Relaxed structures: Fm-3m Al(111) on C2/m MnPS3(001)

13 cells of Al(111) on 3 of MnPS3(001), with [13-4] along [010]; the film is strained by +2.9% and +2.9% in the plane and −2.2% along its normal. The learned potential PET-MAD placed the film on the substrate, for up to three pairs of terminations. DFT then relaxed up to 6 Å on each side of the interface, with the rest of the substrate held and the rest of the film rigid, and the same atoms of each slab alone.

The strained slab of Fm-3m Al(111) alone (Al78), relaxed in r2SCAN+rVV10:
78
Lattice="0 10.4383 0 -9.0411 5.2192 0 0 0 25.6" pbc="T T F"
Al -0.585 2.595 7.143
Al -3.366 3.398 7.143
Al -6.148 4.2 7.143
Al -1.28 5.405 7.143
Al -4.062 6.208 7.143
Al -6.844 7.011 7.143
Al -1.975 8.215 7.143
Al -4.757 9.018 7.143
Al -7.539 9.821 7.143
Al -2.671 11.026 7.143
Al -5.453 11.829 7.143
Al -8.235 12.632 7.143
Al -8.93 15.442 7.143
Al -2.206 2.189 9.443
Al -4.988 2.992 9.443
Al -0.12 4.196 9.443
Al -2.902 4.999 9.443
Al -5.683 5.802 9.443
Al -8.465 6.605 9.443
Al -0.815 7.007 9.443
Al -3.597 7.809 9.443
Al -6.379 8.613 9.443
Al -1.511 9.817 9.443
Al -4.293 10.62 9.443
Al -7.074 11.423 9.443
Al -7.77 14.233 9.443
Al -1.049 0.995 11.677
Al -1.745 3.805 11.677
Al -4.526 4.608 11.677
Al -7.308 5.411 11.677
Al -2.44 6.616 11.677
Al -5.222 7.419 11.677
Al -8.004 8.222 11.677
Al -0.354 8.623 11.677
Al -3.136 9.426 11.677
Al -5.917 10.229 11.677
Al -8.699 11.032 11.677
Al -3.831 12.236 11.677
Al -6.613 13.039 11.677
Al -0.586 2.601 13.923
Al -3.367 3.404 13.923
Al -6.149 4.207 13.923
Al -1.281 5.411 13.923
Al -4.063 6.214 13.923
Al -6.845 7.017 13.923
Al -1.976 8.222 13.923
Al -4.758 9.024 13.923
Al -7.54 9.827 13.923
Al -2.672 11.032 13.923
Al -5.454 11.835 13.923
Al -8.236 12.638 13.923
Al -8.931 15.448 13.923
Al -2.207 2.198 16.165
Al -4.989 3.001 16.165
Al -0.121 4.205 16.165
Al -2.903 5.008 16.165
Al -5.684 5.811 16.165
Al -8.466 6.614 16.165
Al -0.816 7.016 16.165
Al -3.598 7.819 16.165
Al -6.38 8.621 16.165
Al -1.512 9.826 16.165
Al -4.294 10.629 16.165
Al -7.075 11.432 16.165
Al -7.771 14.242 16.165
Al -1.054 0.994 18.442
Al -1.75 3.805 18.442
Al -4.531 4.608 18.442
Al -7.313 5.411 18.442
Al -2.445 6.615 18.442
Al -5.227 7.418 18.442
Al -8.009 8.221 18.442
Al -0.358 8.622 18.442
Al -3.14 9.425 18.442
Al -5.922 10.228 18.442
Al -8.704 11.031 18.442
Al -3.836 12.236 18.442
Al -6.618 13.039 18.442
